Relaxed point defects in AlTaN2 (P63/mmc)

Each is one defect in a periodic cell, named by the atoms that it adds and removes. Nearby atoms may have rearranged, and its site needn't be the most stable one. Unless it was free, the lattice is the bulk crystal's, which may come from another functional.

One interstitial H atom (Al6HN12Ta6), relaxed in r2SCAN with the lattice free:
25
Lattice="-4.3768 -2.5269 0 4.3768 -2.5269 0 0 0 10.3708" pbc="T T T"
Al 0 -5.035 0.046
Al -1.459 -2.508 0.055
Al 1.459 -2.508 0.055
N -1.459 -4.192 1.162
N 1.459 -4.192 1.162
N 0 -1.665 1.162
Ta 0 -3.351 2.615
Ta -2.919 -3.35 2.615
Ta 2.918 -3.35 2.615
N -1.459 -4.192 4.067
N 1.459 -4.192 4.067
N 0 -1.665 4.067
Al 0 -5.035 5.183
Al -1.459 -2.508 5.174
Al 1.459 -2.508 5.174
N -2.918 -3.35 6.324
N 2.917 -3.35 6.324
N 0 -3.35 6.324
H 0 -5.035 7.8
Ta -1.522 -4.156 7.8
Ta 1.522 -4.156 7.8
Ta 0 -1.738 7.8
N -2.918 -3.35 9.276
N 2.917 -3.35 9.276
N 0 -3.35 9.276
